Relaxed structures: NaCaLuH6

One point defect at a time was put into NaCaLuH6: H vacancy (10-fold site); H vacancy (1-fold site); He interstitial. The perfect cell has 27 atoms. Its lattice was held, and the atoms relaxed.

NaCaLuH6 (P-6), relaxed in r2SCAN+rVV10:
{"group": "P-6", "cell": {"a": 5.724, "c": 3.372}, "sites": [["Ca", "1d", "1/3", "2/3", 0.5], ["H", "3j", 0.0596, 0.6917, 0], ["H", "3k", 0.4278, 0.103, 0.5], ["Lu", "1e", "2/3", "1/3", 0], ["Na", "1b", 0, 0, 0.5]]}

A neutral H vacancy (10-fold site) in NaCaLuH6 (P-6), 27-atom cell, spin-polarized, relaxed in HSE06:
26
Lattice="-2.8833 4.994 3.4014 -2.8833 -4.994 3.4014 5.7665 0 3.4014" pbc="T T T"
Na -0.005 0.015 0.012
H -0.637 -2.125 3.388
Na 0.02 0.001 3.404
H -1.522 1.616 3.41
Ca 0.007 3.321 3.408
Lu 0.003 -3.312 5.076
H -2.163 -3.155 5.099
H 1.242 -1.536 5.089
H -1.96 -0.31 5.102
H 3.759 -0.291 5.074
Lu -2.88 1.661 5.104
Lu 2.894 1.689 5.127
H 0.733 1.837 5.1
H -1.632 3.439 5.116
H 1.322 -3.388 6.8
H -0.647 -2.166 6.803
Ca 2.882 -1.655 6.795
Na 0.006 -0.013 6.786
H -3.597 0.518 6.799
H 2.169 0.527 6.806
H -1.523 1.606 6.799
H 2.256 2.875 6.817
Ca 0.007 3.301 6.803
H 1.252 -1.534 8.503
H -2.003 -0.299 8.532
H 0.719 1.85 8.509

A neutral H vacancy (10-fold site) in NaCaLuH6 (P-6), 27-atom cell, spin-polarized, relaxed in PBEsol:
26
Lattice="-2.8496 4.9356 3.3632 -2.8496 -4.9356 3.3632 5.6992 0 3.3632" pbc="T T T"
H -0.631 -2.112 3.348
Na -2.853 -4.92 3.374
Na 0.026 0.003 3.366
H -1.513 1.606 3.373
Ca 0.007 3.283 3.371
Lu 0.003 -3.271 5.016
H -2.137 -3.119 5.042
H 1.227 -1.517 5.031
H -1.937 -0.305 5.045
H 3.712 -0.285 5.013
Lu -2.845 1.642 5.047
H 0.727 1.813 5.041
Lu 2.862 1.672 5.073
H -1.613 3.399 5.06
H 1.294 -3.341 6.723
H -0.646 -2.163 6.726
Ca 2.849 -1.634 6.718
Na 0.005 -0.016 6.713
H -3.541 0.517 6.724
H 2.156 0.527 6.728
H -1.514 1.597 6.721
H 2.23 2.83 6.743
Ca 0.009 3.259 6.727
H 1.237 -1.514 8.407
H -1.982 -0.293 8.438
H 0.713 1.826 8.414

A neutral H vacancy (10-fold site) in NaCaLuH6 (P-6), 27-atom cell, spin-polarized, relaxed in r2SCAN:
26
Lattice="-2.8739 4.9777 3.3826 -2.8739 -4.9777 3.3826 5.7477 0 3.3826" pbc="T T T"
Na -2.877 -4.964 3.393
H -0.639 -2.123 3.369
Na 0.018 0.002 3.385
H -1.519 1.616 3.392
Ca 0.008 3.311 3.389
Lu 0.004 -3.301 5.047
H 3.75 -0.283 5.045
H -2.151 -3.157 5.074
H 1.229 -1.528 5.061
H -1.948 -0.301 5.074
Lu -2.87 1.657 5.076
Lu 2.886 1.683 5.099
H 0.736 1.819 5.069
H -1.636 3.431 5.088
Na 0.007 -0.012 6.749
H 1.315 -3.374 6.762
H -0.647 -2.165 6.765
Ca 2.872 -1.65 6.758
H -3.579 0.517 6.76
H 2.168 0.525 6.77
H -1.52 1.607 6.76
H 2.245 2.861 6.779
Ca 0.008 3.293 6.766
H 1.24 -1.53 8.456
H -1.993 -0.291 8.484
H 0.721 1.837 8.461

A neutral H vacancy (10-fold site) in NaCaLuH6 (P-6), 27-atom cell, spin-polarized, relaxed in r2SCAN+rVV10:
26
Lattice="-2.8622 4.9574 3.3719 -2.8622 -4.9574 3.3719 5.7243 0 3.3719" pbc="T T T"
Na -0.003 0.013 0.01
H -0.638 -2.113 3.359
Na 0.017 0.002 3.375
H -1.511 1.61 3.381
Ca 0.008 3.297 3.378
Lu 0.004 -3.289 5.033
H 1.222 -1.512 5.045
H 3.748 -0.285 5.032
H -2.15 -3.152 5.059
H -1.93 -0.303 5.058
Lu -2.859 1.65 5.06
Lu 2.873 1.675 5.082
H 0.725 1.805 5.052
H -1.633 3.429 5.071
H 1.313 -3.36 6.741
H -0.645 -2.155 6.744
Ca 2.86 -1.644 6.737
Na 0.006 -0.011 6.73
H -3.565 0.512 6.739
H 2.158 0.52 6.749
H -1.512 1.602 6.738
Ca 0.007 3.282 6.744
H 2.235 2.85 6.757
H 1.232 -1.514 8.429
H 0.71 1.821 8.434
H -1.971 -0.293 8.455

A neutral He interstitial in NaCaLuH6 (P-6), 27-atom cell, relaxed in HSE06:
{"group": "R3", "cell": {"a": 9.988, "c": 10.204}, "sites": [["Ca", "9b", 0.0015, 0.3334, 0.6627], ["H", "9b", 0.0795, 0.5057, 0.1614], ["H", "9b", 0.0839, 0.2243, 0.8314], ["H", "9b", 0.0842, 0.228, 0.1624], ["H", "9b", 0.1567, 0.7379, 0.6662], ["H", "9b", 0.157, 0.7374, 0.9965], ["H", "9b", 0.1584, 0.735, 0.3254], ["He", "3a", 0, 0, 0.4938], ["Lu", "9b", 0.0029, 0.6679, 0.4961], ["Na", "3a", 0, 0, 0.2912], ["Na", "3a", 0, 0, 0.6974], ["Na", "3a", 0, 0, 0.9959]]}

A neutral He interstitial in NaCaLuH6 (P-6), 27-atom cell, relaxed in PBEsol:
28
Lattice="-2.8496 4.9356 3.3632 -2.8496 -4.9356 3.3632 5.6992 0 3.3632" pbc="T T T"
Na -0.02 -0.052 2.983
H -0.626 -2.154 3.371
H 2.103 0.474 3.371
H -1.538 1.523 3.371
Ca -0.021 3.251 3.366
Lu 0.002 -3.348 5.047
H -2.143 -3.147 5.041
H 1.346 -1.761 5.036
H -2.184 -0.382 5.036
H 3.721 -0.344 5.041
He -0.021 -0.053 5.024
Lu -2.885 1.576 5.047
Lu 2.823 1.614 5.047
H 0.775 1.985 5.036
H -1.639 3.333 5.041
H -0.607 -2.132 6.694
Ca 2.818 -1.704 6.729
H 2.074 0.479 6.694
H -1.528 1.495 6.694
Ca -0.009 3.231 6.729
Na 2.829 4.883 6.724
H 1.31 -3.407 6.756
H -3.591 0.473 6.756
H 2.219 2.777 6.756
Na -0.02 -0.053 7.073
H 1.191 -1.582 8.429
H -1.951 -0.337 8.429
H 0.698 1.761 8.429

A neutral He interstitial in NaCaLuH6 (P-6), 27-atom cell, relaxed in r2SCAN:
28
Lattice="-2.8739 4.9777 3.3826 -2.8739 -4.9777 3.3826 5.7477 0 3.3826" pbc="T T T"
Na -0.021 -0.053 3.007
H -0.632 -2.162 3.392
H 2.111 0.473 3.392
H -1.542 1.531 3.392
Ca -0.021 3.28 3.384
Lu 0.004 -3.375 5.076
H -2.164 -3.186 5.072
H 1.359 -1.783 5.062
H -2.209 -0.384 5.062
H 3.764 -0.342 5.072
He -0.021 -0.053 5.054
Lu -2.91 1.587 5.076
Lu 2.844 1.629 5.076
H 0.788 2.007 5.062
H -1.663 3.369 5.072
H -0.612 -2.137 6.724
H 2.08 0.477 6.724
H -1.53 1.501 6.724
H 1.327 -3.439 6.801
Ca 2.84 -1.72 6.767
H -3.626 0.473 6.801
H 2.238 2.807 6.801
Ca -0.007 3.259 6.767
Na 2.853 4.925 6.767
Na -0.021 -0.053 7.111
H 1.182 -1.589 8.479
H -1.952 -0.327 8.479
H 0.708 1.757 8.479

A neutral He interstitial in NaCaLuH6 (P-6), 27-atom cell, relaxed in r2SCAN+rVV10:
{"group": "R3", "cell": {"a": 9.915, "c": 10.116}, "sites": [["Ca", "9b", 0.0015, 0.3334, 0.6626], ["H", "9b", 0.0807, 0.507, 0.1612], ["H", "9b", 0.0837, 0.2232, 0.8315], ["H", "9b", 0.084, 0.2266, 0.1622], ["H", "9b", 0.1565, 0.7381, 0.6659], ["H", "9b", 0.1572, 0.7376, 0.9969], ["H", "9b", 0.1585, 0.7353, 0.3251], ["He", "3a", 0, 0, 0.4943], ["Lu", "9b", 0.0028, 0.6676, 0.496], ["Na", "3a", 0, 0, 0.2929], ["Na", "3a", 0, 0, 0.6966], ["Na", "3a", 0, 0, 0.9964]]}
